Relaxed structures from a DFT study of Si in place of Hf at the 180° domain wall on (100) in polar orthorhombic (Pca21) HfO2

They can include metastable forms and reference structures, such as a clean host or a free molecule. Learned potentials proposed many of the starting structures, and made any amorphous part.

The defect with the wall at one place (Hf63O128Si), relaxed in r2SCAN+rVV10:
192
Lattice="5.0433 5.0175 0 -5.0433 5.0175 0 0.0001 -0.3324 41.897" pbc="T T T"
O -1.31 3.898 0.115
O 3.733 3.898 0.116
O -3.869 6.086 0.495
O 1.175 6.086 0.495
Hf -0.239 2.42 1.141
Hf -0.238 7.437 1.141
Hf -2.717 4.738 1.476
Hf 2.326 4.738 1.476
O -1.05 5.823 2.095
O 3.992 5.823 2.095
O 1.055 3.368 2.491
O 1.055 8.385 2.49
O -1.475 3.397 2.723
O -1.475 8.414 2.724
O -3.498 5.748 3.198
O 1.545 5.748 3.198
Hf -0.218 4.744 3.762
Hf -0.218 9.762 3.762
Hf 2.318 2.381 4.093
Hf 2.318 7.399 4.092
O -0.931 1.394 4.655
O -0.931 6.411 4.655
O 1.06 3.748 5.125
O 1.06 8.765 5.125
O -1.459 3.75 5.333
O 3.584 3.75 5.333
O -3.432 6.405 5.837
O 1.611 6.405 5.837
Hf -0.2 2.381 6.382
Hf -0.199 7.399 6.382
Hf -2.715 4.72 6.713
Hf 2.329 4.72 6.713
O -0.896 5.7 7.25
O 4.148 5.7 7.25
O 1.081 3.341 7.754
O 1.081 8.359 7.754
O -1.443 3.343 7.95
O -1.443 8.361 7.95
O -3.417 5.695 8.459
O 1.626 5.695 8.459
Hf -0.18 4.696 8.999
Hf -0.18 9.713 8.999
Hf 2.342 2.363 9.331
Hf 2.342 7.38 9.331
O -0.893 1.361 9.87
O -0.893 6.378 9.87
O 1.086 3.717 10.373
O 1.086 8.734 10.372
O -1.43 3.71 10.581
O 3.613 3.71 10.581
O -3.416 6.367 11.054
O 1.627 6.367 11.054
Hf -0.169 2.33 11.62
Hf -0.169 7.347 11.62
Hf -2.697 4.697 11.951
Hf 2.346 4.696 11.951
O -0.921 5.685 12.514
O 4.121 5.685 12.514
O 1.107 3.319 12.978
O 1.107 8.337 12.976
O -1.411 3.3 13.216
O -1.411 8.317 13.217
O -3.516 5.742 13.616
O 1.526 5.742 13.617
Hf -0.124 4.641 14.24
Hf -0.123 9.658 14.24
Hf 2.363 2.318 14.571
Hf 2.363 7.335 14.569
O -1.276 5.975 15.216
O 3.765 5.973 15.216
O -3.757 3.779 15.586
O 1.286 3.782 15.591
O -1.211 3.511 15.836
O -1.211 8.53 15.838
O 1.355 1.319 16.205
O 1.359 6.337 16.208
Hf -2.288 4.974 16.86
Hf 2.757 4.974 16.862
Hf 0.203 2.651 17.189
Hf 0.2 7.667 17.19
O -1.439 1.542 17.81
O -1.45 6.564 17.81
O -3.559 3.992 18.194
O 1.488 3.991 18.208
O -1.03 3.969 18.455
O 4.013 3.963 18.461
O 1.009 1.606 18.905
O 1.005 6.615 18.902
Hf -2.272 2.593 19.481
Hf -2.27 7.61 19.485
Hf -4.803 4.975 19.811
Hf 0.25 4.961 19.808
O 3.489 5.946 20.381
O -1.524 5.959 20.383
O -3.546 3.59 20.802
O 1.507 3.586 20.844
O -1.011 3.573 21.069
O -1.016 8.608 21.084
O 0.987 0.938 21.545
O 0.99 5.934 21.555
Hf -2.271 4.922 22.102
Hf 2.769 4.924 22.122
Hf 0.268 2.611 22.442
Hf 0.238 7.596 22.418
O -1.499 1.558 22.993
O -1.554 6.597 22.998
O -3.545 3.914 23.372
O 1.52 3.943 23.489
O 4.029 3.898 23.745
O -0.997 3.953 23.706
O 0.989 1.584 24.192
O 0.994 6.593 24.174
Hf -2.243 2.541 24.717
Hf -2.266 7.555 24.757
Hf -4.782 4.904 25.035
Hf 0.247 4.976 25.098
O -1.557 5.885 25.611
O 3.464 5.824 25.657
O -3.364 3.76 25.842
O 1.571 3.644 26.119
O -0.974 3.513 26.319
O -0.786 8.426 26.532
O 0.977 0.951 26.773
O 0.872 6.137 26.871
Hf -2.378 4.843 27.301
Hf 2.818 4.809 27.387
Hf 0.181 2.527 27.681
Si 0.079 7.321 27.797
O -1.468 6.589 28.185
O -1.53 1.48 28.273
O -3.772 3.552 28.359
O 1.374 3.887 28.725
O -1.234 3.905 28.925
O 3.879 3.902 28.992
O 1.021 1.394 29.357
O 0.734 6.537 29.365
Hf -2.49 2.492 29.871
Hf 2.695 2.512 29.965
Hf 0.058 -0.116 30.282
Hf 0.093 4.827 30.287
O -1.668 5.855 30.85
O 3.319 5.867 30.827
O -3.692 3.535 31.226
O 1.367 3.459 31.322
O -1.167 3.474 31.517
O -1.157 8.514 31.556
O 0.798 0.822 32.037
O 0.838 5.848 32
Hf -2.426 4.833 32.549
Hf 2.623 4.84 32.578
Hf 0.099 2.508 32.899
Hf 0.093 7.503 32.897
O -1.701 1.499 33.44
O -1.701 6.511 33.435
O -3.684 3.839 33.913
O 1.361 3.861 33.946
O -1.167 3.857 34.139
O 3.881 3.847 34.152
O 0.821 1.496 34.645
O 0.816 6.508 34.637
Hf -2.411 2.478 35.183
Hf 2.633 2.475 35.191
Hf -4.928 4.819 35.511
Hf 0.116 4.813 35.518
O -1.69 5.811 36.059
O 3.353 5.812 36.056
O -3.668 3.451 36.549
O 1.376 3.446 36.562
O -1.144 3.45 36.769
O -1.143 8.47 36.773
O 0.849 0.786 37.237
O 0.853 5.807 37.234
Hf -2.402 4.816 37.807
Hf 2.643 4.816 37.808
Hf 0.135 2.451 38.137
Hf 0.134 7.469 38.135
O -1.627 1.449 38.695
O -1.627 6.466 38.695
O -3.652 3.798 39.166
O 1.392 3.8 39.17
O -1.139 3.829 39.403
O 3.904 3.828 39.405
O 0.97 1.371 39.796
O 0.969 6.389 39.796
Hf -2.41 2.459 40.422
Hf 2.634 2.46 40.423
Hf -4.888 4.778 40.758
Hf 0.155 4.778 40.758
O -1.256 1.112 41.396
O -1.256 6.13 41.397
O 1.227 3.299 41.778
O 1.227 8.317 41.777

The defect with the wall at one place (Hf63O128Si), relaxed in r2SCAN+rVV10:
192
Lattice="5.0433 5.0175 0 -5.0433 5.0175 0 0.0001 -0.3324 41.897" pbc="T T T"
O -1.22 3.875 0.122
O 3.824 3.873 0.126
O -3.78 6.073 0.485
O 1.262 6.072 0.487
Hf -0.13 2.422 1.142
Hf -0.128 7.44 1.144
Hf -2.613 4.752 1.466
Hf 2.432 4.752 1.468
O -0.962 5.849 2.105
O 4.085 5.846 2.101
O 1.156 3.402 2.489
O 1.155 8.422 2.485
O -1.369 3.427 2.732
O -1.368 8.45 2.746
O -3.404 5.795 3.19
O 1.639 5.795 3.187
Hf -0.12 4.793 3.759
Hf -0.119 9.817 3.766
Hf 2.414 2.427 4.09
Hf 2.412 7.442 4.084
O -0.843 1.447 4.662
O -0.837 6.458 4.669
O 1.167 3.814 5.122
O 1.163 8.821 5.11
O -1.361 3.822 5.34
O 3.684 3.799 5.373
O -3.356 6.469 5.827
O 1.688 6.465 5.832
Hf -0.099 2.475 6.383
Hf -0.094 7.471 6.386
Hf -2.619 4.806 6.698
Hf 2.429 4.799 6.727
O -0.804 0.793 7.25
O -0.845 5.819 7.289
O 1.162 8.483 7.718
O 1.172 3.443 7.756
O -1.363 3.426 7.961
O -1.347 8.519 8.057
O -3.323 5.838 8.448
O 1.665 5.825 8.426
Hf -0.091 4.793 8.994
Hf -0.056 9.888 8.998
Hf 2.351 7.495 9.314
Hf 2.493 2.457 9.408
O -1.022 1.358 9.926
O -0.736 6.499 9.92
O -3.873 3.868 10.286
O 1.238 3.869 10.353
O -1.37 3.852 10.557
O -1.268 8.534 10.921
O 1.531 1.444 11.007
O 1.467 6.553 11.095
Si -0.081 7.282 11.485
Hf -0.181 2.49 11.6
Hf -2.818 4.773 11.893
Hf 2.378 4.806 11.979
O -0.872 6.098 12.411
O -0.976 0.913 12.507
O 0.787 8.389 12.75
O 0.973 3.477 12.963
O -1.572 3.606 13.16
O 3.365 3.719 13.433
O -3.464 5.787 13.626
O 1.559 5.847 13.672
Hf -0.249 4.938 14.181
Hf 4.78 4.865 14.244
Hf 2.265 7.52 14.525
Hf 2.243 2.507 14.564
O -0.984 1.55 15.083
O -0.989 6.561 15.102
O 1.012 8.88 15.54
O 0.995 3.917 15.578
O -1.523 3.908 15.783
O 3.541 3.88 15.898
O 1.511 1.526 16.298
O 1.563 6.565 16.292
Hf -0.269 2.572 16.834
Hf -0.242 7.56 16.858
Hf -2.766 4.885 17.162
Hf 2.273 4.884 17.18
O -0.969 0.884 17.718
O -0.971 5.881 17.71
O 1.011 3.529 18.218
O 1.017 8.562 18.204
O -1.508 3.536 18.414
O 3.545 3.539 18.453
O -3.463 5.891 18.93
O 1.554 5.902 18.929
Hf -0.251 4.908 19.463
Hf 4.8 4.92 19.459
Hf 2.277 2.567 19.799
Hf 2.277 7.585 19.795
O -0.948 1.591 20.334
O -0.946 6.6 20.336
O -4.018 3.944 20.836
O 1.024 3.949 20.842
O -1.498 3.946 21.035
O 3.548 3.946 21.047
O 1.578 6.614 21.549
O 1.57 1.594 21.551
Hf -0.235 2.595 22.083
Hf -0.233 7.611 22.081
Hf -2.757 4.925 22.412
Hf 2.288 4.925 22.413
O -0.948 0.913 22.96
O -0.949 5.929 22.958
O 1.03 3.572 23.461
O 1.03 8.591 23.459
O -1.487 3.578 23.668
O 3.558 3.579 23.672
O -3.47 5.938 24.144
O 1.571 5.939 24.144
Hf -0.226 4.96 24.702
Hf 4.818 4.96 24.703
Hf -2.754 2.593 25.033
Hf 2.29 2.593 25.034
O -0.979 1.604 25.603
O -0.978 6.621 25.604
O -3.994 3.968 26.066
O 1.05 3.969 26.066
O -1.469 3.99 26.303
O 3.575 3.99 26.305
O 1.47 1.547 26.706
O 1.472 6.565 26.706
Hf -0.182 2.647 27.322
Hf -0.182 7.664 27.322
Hf -2.738 4.969 27.653
Hf 2.305 4.969 27.653
O -1.335 1.313 28.306
O -1.335 6.331 28.306
O 1.229 3.506 28.679
O 1.229 8.524 28.679
O -1.269 3.777 28.92
O 3.775 3.776 28.921
O -3.745 5.968 29.296
O 1.298 5.968 29.296
Hf -2.345 2.313 29.941
Hf -2.345 7.33 29.941
Hf 0.142 4.636 30.272
Hf 0.142 9.653 30.272
O -1.508 5.738 30.897
O 3.535 5.738 30.897
O 1.429 3.294 31.295
O 1.429 8.311 31.295
O -1.09 3.315 31.536
O -1.09 8.333 31.536
O -4.101 5.68 31.995
O 0.942 5.68 31.995
Hf -2.329 4.691 32.561
Hf 2.714 4.691 32.562
Hf 0.187 2.322 32.891
Hf 0.187 7.339 32.891
O -1.605 1.339 33.462
O -1.605 6.357 33.462
O -3.597 3.703 33.927
O 1.446 3.703 33.927
O -1.072 3.708 34.145
O 3.972 3.708 34.145
O 0.919 1.35 34.634
O 0.918 6.367 34.634
Hf -2.326 2.357 35.185
Hf -2.326 7.375 35.185
Hf -4.844 4.688 35.51
Hf 0.199 4.688 35.51
O -1.594 5.701 36.065
O 3.449 5.701 36.065
O -3.582 3.342 36.556
O 1.462 3.343 36.556
O -1.062 3.344 36.776
O -1.062 8.362 36.776
O 0.936 0.691 37.236
O 0.936 5.708 37.236
Hf -2.312 4.73 37.804
Hf 2.73 4.73 37.805
Hf 0.223 2.362 38.133
Hf 0.222 7.379 38.133
O -1.541 1.363 38.709
O -1.542 6.38 38.709
O -3.573 3.73 39.164
O 1.471 3.729 39.165
O -1.053 3.755 39.408
O 3.99 3.754 39.41
O 1.058 1.312 39.798
O 1.059 6.33 39.798
Hf -2.329 2.405 40.424
Hf 2.714 2.403 40.426
Hf -4.813 4.733 40.75
Hf 0.231 4.733 40.75
O -1.164 1.082 41.414
O -1.162 6.1 41.414
O 1.322 3.282 41.776
O 1.322 8.299 41.774

The defect with the wall at one place (Hf63O128Si), relaxed in r2SCAN+rVV10:
192
Lattice="5.0433 5.0175 0 -5.0433 5.0175 0 0.0001 -0.3324 41.897" pbc="T T T"
O -1.286 3.9 0.114
O 3.758 3.9 0.115
O -3.844 6.088 0.494
O 1.199 6.088 0.494
Hf -0.214 2.422 1.14
Hf -0.213 7.44 1.14
Hf -2.692 4.741 1.476
Hf 2.351 4.741 1.476
O -1.025 5.826 2.094
O 4.018 5.826 2.094
O 1.08 3.371 2.49
O 1.08 8.388 2.49
O -1.45 3.4 2.723
O -1.45 8.417 2.723
O -3.473 5.752 3.197
O 1.57 5.751 3.197
Hf -0.193 4.747 3.761
Hf -0.193 9.765 3.761
Hf 2.343 2.384 4.092
Hf 2.344 7.402 4.092
O -0.906 1.397 4.654
O -0.906 6.414 4.654
O 1.086 3.751 5.125
O 1.086 8.768 5.124
O -1.433 3.753 5.333
O 3.61 3.753 5.333
O -3.407 6.408 5.836
O 1.636 6.407 5.836
Hf -0.174 2.385 6.382
Hf -0.173 7.402 6.382
Hf -2.688 4.723 6.712
Hf 2.354 4.723 6.712
O -0.87 5.704 7.25
O 4.172 5.705 7.25
O 1.107 3.345 7.753
O 1.107 8.363 7.751
O -1.417 3.347 7.951
O -1.417 8.365 7.952
O -3.392 5.7 8.457
O 1.651 5.699 8.457
Hf -0.153 4.699 9
Hf -0.152 9.717 8.999
Hf 2.368 2.366 9.331
Hf 2.369 7.382 9.33
O -0.867 1.363 9.871
O -0.869 6.379 9.872
O 1.114 3.72 10.372
O 1.114 8.736 10.365
O -1.403 3.712 10.584
O 3.64 3.712 10.587
O -3.394 6.369 11.053
O 1.652 6.366 11.053
Hf -0.142 2.335 11.621
Hf -0.14 7.351 11.622
Hf -2.669 4.703 11.948
Hf 2.374 4.7 11.953
O -0.898 5.692 12.52
O 4.143 5.695 12.517
O 1.136 3.325 12.979
O 1.138 8.347 12.959
O -1.381 3.307 13.222
O -1.38 8.323 13.23
O 1.547 5.747 13.618
O -3.487 5.751 13.62
Hf -0.098 4.644 14.244
Hf -0.093 9.664 14.244
Hf 2.391 2.32 14.577
Hf 2.4 7.33 14.563
O -1.228 5.993 15.232
O 3.798 5.973 15.225
O -3.735 3.765 15.547
O 1.313 3.787 15.591
O -1.182 3.512 15.854
O -1.19 8.539 15.868
O 1.397 1.329 16.216
O 1.41 6.339 16.224
Hf -2.261 4.972 16.871
Hf 2.78 4.973 16.888
Hf 0.242 2.668 17.201
Hf 0.216 7.649 17.173
O -1.356 1.495 17.851
O -1.409 6.536 17.852
O -3.569 3.985 18.101
O 1.512 3.994 18.216
O 4.026 3.907 18.534
O -1.001 3.961 18.489
O 1.059 1.607 18.919
O 1.061 6.613 18.908
Hf -2.229 2.562 19.495
Hf -2.252 7.578 19.532
Hf -4.778 4.965 19.779
Hf 0.247 5.033 19.854
O -1.535 5.927 20.409
O 3.494 5.874 20.455
O -3.357 3.815 20.581
O 1.582 3.702 20.859
O -0.969 3.552 21.094
O -0.779 8.46 21.31
O 0.996 1.006 21.519
O 0.888 6.186 21.622
Hf -2.377 4.879 22.07
Hf 2.825 4.839 22.157
Hf 0.177 2.557 22.448
Si 0.086 7.357 22.556
O -1.457 6.62 22.96
O -1.521 1.509 23.052
O -3.769 3.585 23.117
O 1.373 3.916 23.483
O -1.235 3.94 23.696
O 3.876 3.939 23.766
O 1.031 1.418 24.117
O 0.745 6.567 24.125
Hf -2.49 2.53 24.641
Hf 2.696 2.545 24.733
Hf 0.053 -0.075 25.054
Hf 0.093 4.865 25.052
O -1.664 5.891 25.62
O 3.319 5.905 25.6
O -3.695 3.573 25.993
O 1.365 3.496 26.087
O -1.169 3.508 26.283
O -1.159 8.549 26.324
O 0.796 0.86 26.808
O 0.834 5.883 26.772
Hf -2.425 4.868 27.317
Hf 2.621 4.876 27.347
Hf 0.096 2.547 27.667
Hf 0.089 7.54 27.666
O -1.708 1.539 28.205
O -1.709 6.551 28.2
O -3.685 3.876 28.684
O 1.359 3.898 28.718
O -1.167 3.898 28.9
O 3.88 3.886 28.914
O 0.808 1.536 29.422
O 0.803 6.548 29.415
Hf -2.413 2.514 29.947
Hf 2.63 2.511 29.955
Hf -4.935 4.856 30.282
Hf 0.109 4.851 30.29
O -1.712 5.833 30.812
O 3.33 5.834 30.81
O -3.674 3.481 31.324
O 1.371 3.476 31.337
O -1.149 3.474 31.514
O -1.148 8.495 31.519
O 0.815 0.805 32.038
O 0.818 5.826 32.035
Hf -2.406 4.835 32.566
Hf 2.64 4.835 32.568
Hf 0.121 2.501 32.905
Hf 0.12 7.519 32.903
O -1.696 1.508 33.425
O -1.697 6.525 33.425
O -3.658 3.857 33.949
O 1.386 3.86 33.953
O -1.14 3.857 34.136
O 3.904 3.857 34.137
O 0.831 1.502 34.647
O 0.829 6.52 34.647
Hf -2.389 2.48 35.186
Hf 2.655 2.481 35.187
Hf -4.904 4.816 35.518
Hf 0.14 4.816 35.518
O -1.675 5.809 36.051
O 3.369 5.809 36.051
O -3.644 3.446 36.563
O 1.4 3.446 36.565
O -1.12 3.451 36.766
O -1.12 8.469 36.767
O 0.869 0.786 37.239
O 0.87 5.804 37.238
Hf -2.378 4.817 37.806
Hf 2.665 4.817 37.806
Hf 0.159 2.454 38.138
Hf 0.159 7.472 38.138
O -1.606 1.452 38.692
O -1.606 6.47 38.692
O -3.627 3.803 39.171
O 1.416 3.804 39.172
O -1.114 3.831 39.402
O 3.929 3.831 39.402
O 0.991 1.376 39.797
O 0.991 6.393 39.797
Hf -2.386 2.462 40.422
Hf 2.658 2.462 40.422
Hf -4.864 4.78 40.758
Hf 0.18 4.78 40.758
O -1.232 1.115 41.396
O -1.232 6.132 41.396
O 1.252 3.301 41.779
O 1.252 8.319 41.779

The defect with the wall at one place (Hf63O128Si), relaxed in r2SCAN+rVV10:
192
Lattice="5.0433 5.0175 0 -5.0433 5.0175 0 0.0001 -0.3324 41.897" pbc="T T T"
O -1.288 3.893 0.119
O 3.755 3.893 0.119
O -3.847 6.088 0.487
O 1.196 6.088 0.487
Hf -0.201 2.436 1.145
Hf -0.201 7.454 1.145
Hf -2.683 4.762 1.474
Hf 2.36 4.762 1.474
O -1.024 5.852 2.097
O 4.02 5.852 2.097
O 1.083 3.41 2.493
O 1.083 8.428 2.493
O -1.442 3.434 2.729
O -1.441 8.451 2.729
O -3.466 5.799 3.195
O 1.577 5.798 3.195
Hf -0.192 4.801 3.763
Hf 4.852 4.801 3.763
Hf 2.344 2.436 4.095
Hf 2.344 7.453 4.095
O -0.898 1.46 4.657
O -0.898 6.477 4.657
O 1.091 3.819 5.128
O 1.091 8.836 5.127
O -1.433 3.823 5.335
O 3.61 3.823 5.335
O -3.406 6.483 5.843
O 1.637 6.483 5.843
Hf -0.169 2.471 6.384
Hf -0.169 7.489 6.384
Hf -2.683 4.803 6.717
Hf 2.36 4.803 6.717
O -0.868 5.795 7.251
O 4.175 5.795 7.25
O 1.105 3.444 7.761
O 1.105 8.461 7.76
O -1.415 3.445 7.951
O -1.415 8.462 7.952
O -3.379 5.802 8.468
O 1.664 5.802 8.468
Hf -0.155 4.819 9
Hf 4.888 4.819 9
Hf 2.369 2.477 9.337
Hf 2.369 7.494 9.337
O -0.851 1.497 9.867
O -0.851 6.515 9.867
O -3.925 3.855 10.377
O 1.119 3.856 10.38
O -1.404 3.852 10.572
O 3.64 3.851 10.575
O -3.376 6.519 11.082
O 1.668 6.518 11.083
Hf -0.14 2.499 11.621
Hf -0.139 7.516 11.623
Hf -2.663 4.831 11.952
Hf 2.38 4.831 11.954
O -0.857 0.819 12.494
O -0.856 5.835 12.496
O 1.125 3.475 12.995
O 1.127 8.493 12.987
O -1.392 3.483 13.209
O -1.39 8.504 13.216
O -3.385 5.847 13.674
O 1.659 5.842 13.677
Hf -0.13 4.857 14.246
Hf 4.915 4.862 14.246
Hf 2.382 2.494 14.575
Hf 2.385 7.506 14.573
O -0.898 6.508 15.149
O -0.893 1.492 15.153
O -3.898 3.859 15.576
O 1.144 3.865 15.601
O -1.37 3.877 15.849
O 3.672 3.882 15.874
O 1.565 1.45 16.234
O 1.554 6.453 16.241
Hf -0.083 2.543 16.883
Hf -0.094 7.553 16.875
Hf -2.641 4.872 17.177
Hf 2.397 4.875 17.201
O -1.229 1.198 17.869
O -1.24 6.225 17.88
O 1.292 8.454 18.143
O 1.297 3.446 18.218
O -1.175 3.685 18.474
O -1.208 8.666 18.54
O -3.691 5.91 18.783
O 1.397 5.914 18.833
Hf -2.25 2.228 19.503
Hf -2.328 7.222 19.512
Hf 0.189 4.655 19.816
Hf 0.219 9.576 19.795
O -1.465 5.666 20.447
O 3.605 5.632 20.516
O -3.321 3.513 20.596
O 1.613 3.427 20.824
O -0.942 3.276 21.095
O -0.736 8.198 21.322
O -3.972 5.795 21.432
O 0.954 5.934 21.571
Hf -2.357 4.631 22.067
Hf 2.812 4.597 22.148
Hf 0.188 2.252 22.432
Si 0.137 7.08 22.521
O -1.395 6.376 22.97
O 3.545 6.276 23.072
O 1.265 8.353 23.111
O 1.35 3.637 23.45
O -1.244 3.707 23.697
O 3.837 3.745 23.78
O 1.091 1.127 24.068
O 0.815 6.289 24.09
Hf -2.483 2.308 24.645
Hf -2.344 7.342 24.719
Hf 0.093 4.638 25.037
Hf 0.051 9.735 25.048
O -1.633 5.693 25.622
O 3.353 5.716 25.621
O 1.352 8.381 25.985
O 1.371 3.292 26.066
O -1.165 3.312 26.289
O -1.157 8.347 26.323
O 0.815 0.673 26.787
O 0.848 5.688 26.757
Hf -2.415 4.686 27.312
Hf 2.631 4.691 27.342
Hf 0.102 2.353 27.662
Hf 0.099 7.346 27.658
O -1.701 6.369 28.201
O 3.344 6.372 28.211
O -3.682 3.7 28.674
O 1.361 3.72 28.706
O -1.16 3.723 28.899
O 3.888 3.712 28.91
O 0.821 1.364 29.414
O 0.816 6.377 29.409
Hf -2.412 2.359 29.944
Hf -2.411 7.373 29.95
Hf -4.935 4.696 30.278
Hf 0.11 4.691 30.285
O -1.702 5.686 30.811
O 3.34 5.687 30.81
O 1.375 3.334 31.331
O 1.373 8.357 31.32
O -1.149 3.333 31.515
O -1.148 8.353 31.519
O 0.815 0.672 32.033
O 0.818 5.691 32.031
Hf -2.402 4.711 32.564
Hf 2.644 4.711 32.565
Hf 0.124 2.37 32.902
Hf 0.123 7.388 32.9
O -1.698 6.406 33.426
O 3.345 6.406 33.427
O -3.66 3.745 33.945
O 1.383 3.747 33.948
O -1.137 3.745 34.135
O 3.907 3.745 34.136
O 0.835 1.395 34.646
O 0.834 6.413 34.646
Hf -2.393 2.387 35.184
Hf 2.651 2.387 35.185
Hf -4.907 4.718 35.517
Hf 0.136 4.718 35.517
O -1.671 5.723 36.052
O 3.372 5.723 36.052
O -3.643 3.365 36.562
O 1.4 3.365 36.563
O -1.125 3.37 36.769
O -1.125 8.388 36.769
O 0.864 0.712 37.239
O 0.864 5.729 37.239
Hf -2.378 4.753 37.806
Hf 2.665 4.753 37.807
Hf 0.158 2.388 38.138
Hf 0.158 7.405 38.138
O -1.611 1.391 38.7
O -1.611 6.408 38.7
O -3.636 3.756 39.168
O 1.407 3.756 39.168
O -1.117 3.778 39.404
O 3.926 3.778 39.404
O 0.99 1.336 39.798
O 0.99 6.353 39.798
Hf -2.395 2.427 40.427
Hf 2.649 2.427 40.427
Hf -4.876 4.753 40.756
Hf 0.167 4.753 40.757
O -1.229 1.102 41.407
O -1.229 6.119 41.408
O 1.254 3.296 41.778
O 1.254 8.313 41.778

The defect with the wall at one place (Hf63O128Si), relaxed in r2SCAN+rVV10:
192
Lattice="5.0433 5.0175 0 -5.0433 5.0175 0 0.0001 -0.3324 41.897" pbc="T T T"
O -1.277 3.892 0.116
O 3.766 3.892 0.116
O -3.841 6.079 0.497
O 1.203 6.079 0.497
Hf -0.208 2.417 1.146
Hf -0.208 7.435 1.146
Hf -2.691 4.736 1.481
Hf 2.352 4.736 1.481
O -1.031 5.829 2.091
O 4.012 5.828 2.092
O 1.07 3.38 2.496
O 1.07 8.397 2.496
O -1.458 3.404 2.728
O -1.458 8.422 2.728
O -3.481 5.762 3.2
O 1.563 5.762 3.2
Hf -0.211 4.768 3.768
Hf -0.211 9.785 3.768
Hf 2.32 2.403 4.101
Hf 2.32 7.421 4.101
O -0.925 1.422 4.654
O -0.925 6.439 4.654
O 1.057 3.777 5.133
O 1.057 8.795 5.133
O -1.466 3.782 5.335
O 3.577 3.782 5.335
O -3.437 6.44 5.844
O 1.607 6.44 5.844
Hf -0.209 2.42 6.389
Hf -0.209 7.438 6.389
Hf -2.727 4.753 6.722
Hf 2.316 4.753 6.722
O -0.908 5.739 7.247
O 4.135 5.739 7.248
O 1.057 3.387 7.766
O 1.057 8.405 7.766
O -1.466 8.403 7.949
O -1.466 3.386 7.95
O -3.428 5.74 8.471
O 1.615 5.74 8.471
Hf -0.209 4.755 9.004
Hf 4.834 4.754 9.005
Hf 2.312 2.418 9.343
Hf 2.312 7.436 9.343
O -0.906 1.435 9.86
O -0.907 6.452 9.861
O 1.052 3.787 10.387
O 1.052 8.804 10.388
O -1.47 3.784 10.569
O 3.573 3.787 10.567
O -3.431 6.451 11.088
O 1.613 6.452 11.09
Hf -0.212 2.418 11.622
Hf -0.213 7.435 11.623
Hf -2.735 4.754 11.962
Hf 2.306 4.756 11.96
O -0.911 5.737 12.481
O 4.126 5.743 12.482
O 1.047 3.387 13.001
O 1.05 8.4 13.005
O -1.473 3.388 13.199
O -1.472 8.404 13.183
O -3.448 5.742 13.693
O 1.603 5.739 13.707
Hf 4.826 4.752 14.239
Hf -0.216 4.749 14.251
Hf 2.295 2.421 14.568
Hf 2.304 7.434 14.585
O -0.934 1.413 15.122
O -0.94 6.435 15.108
O 1.039 3.773 15.613
O 1.039 8.798 15.616
O -1.476 3.762 15.847
O 3.557 3.786 15.81
O -3.468 6.426 16.275
O 1.562 6.431 16.303
Hf -0.208 2.38 16.884
Hf -0.231 7.426 16.852
Hf -2.761 4.767 17.208
Hf 2.285 4.77 17.194
O -0.987 5.767 17.772
O 4.015 5.778 17.796
O 1.038 3.429 18.213
O 1.037 8.411 18.214
O -1.47 8.385 18.408
O -1.478 3.373 18.491
O -3.632 5.872 18.797
O 1.458 5.828 18.913
Hf -0.203 4.737 19.488
Hf 4.848 4.698 19.501
Hf 2.333 2.402 19.784
Hf 2.298 7.433 19.83
O -1.448 5.949 20.479
O 3.727 6.07 20.582
O -3.711 3.97 20.713
O 1.2 3.862 20.829
O 3.748 3.564 20.982
O -1.311 3.568 21.112
O 1.323 1.424 21.398
O 1.278 6.425 21.567
Hf 2.739 4.828 22.12
Hf -2.512 4.997 22.108
Hf 0.003 2.605 22.269
Si 0.483 7.046 22.831
O -1.065 6.559 23.024
O -1.337 1.395 23.158
O 1.194 8.48 23.297
O 1.312 3.656 23.454
O -1.24 3.904 23.718
O 3.746 3.965 23.772
O -3.594 5.996 23.919
O 1.187 6.211 24.112
Hf -2.28 7.441 24.671
Hf -2.258 2.428 24.754
Hf -4.868 4.772 24.956
Hf 0.189 4.692 25.074
O -1.441 5.848 25.657
O 3.584 5.861 25.693
O -3.581 3.429 25.996
O 1.479 3.358 26.059
O -1.046 3.418 26.306
O -1.031 8.441 26.284
O 0.98 0.776 26.709
O 1.009 5.766 26.751
Hf -2.318 4.798 27.309
Hf 2.769 4.758 27.332
Hf 0.21 7.419 27.631
Hf 0.22 2.397 27.672
O -1.567 1.413 28.232
O -1.584 6.449 28.21
O -3.576 3.773 28.658
O 1.474 3.779 28.692
O -1.053 3.788 28.895
O 3.999 3.78 28.897
O 0.943 1.409 29.389
O 0.92 6.444 29.393
Hf -2.313 2.426 29.939
Hf -2.302 7.445 29.951
Hf -4.839 4.757 30.278
Hf 0.206 4.76 30.273
O -1.608 5.748 30.808
O 3.436 5.748 30.81
O -3.584 3.397 31.312
O 1.461 3.391 31.318
O -1.061 3.393 31.509
O -1.059 8.412 31.51
O 0.906 0.732 32.023
O 0.907 5.749 32.024
Hf -2.319 4.76 32.56
Hf 2.724 4.762 32.562
Hf 0.2 2.422 32.898
Hf 0.201 7.437 32.899
O -1.621 1.437 33.423
O -1.62 6.455 33.422
O -3.587 3.791 33.937
O 1.456 3.792 33.94
O -1.067 3.789 34.128
O 3.976 3.789 34.129
O 0.902 1.436 34.64
O 0.901 6.454 34.641
Hf -2.325 2.427 35.183
Hf 2.717 2.426 35.182
Hf -4.845 4.759 35.514
Hf 0.198 4.759 35.515
O -1.616 5.755 36.047
O 3.427 5.755 36.047
O -3.589 3.396 36.556
O 1.454 3.395 36.556
O -1.069 3.403 36.761
O -1.069 8.421 36.761
O 0.915 0.741 37.235
O 0.915 5.759 37.236
Hf -2.332 4.775 37.804
Hf 2.712 4.775 37.804
Hf 0.199 2.409 38.137
Hf 0.199 7.427 38.136
O -1.575 1.418 38.69
O -1.575 6.436 38.69
O -3.598 3.775 39.164
O 1.445 3.775 39.165
O -1.083 3.798 39.397
O 3.961 3.798 39.397
O 1.02 1.348 39.798
O 1.02 6.366 39.798
Hf -2.365 2.445 40.422
Hf 2.678 2.445 40.423
Hf -4.848 4.762 40.759
Hf 0.195 4.762 40.759
O -1.214 1.102 41.393
O -1.214 6.119 41.393
O 1.266 3.287 41.777
O 1.266 8.305 41.777
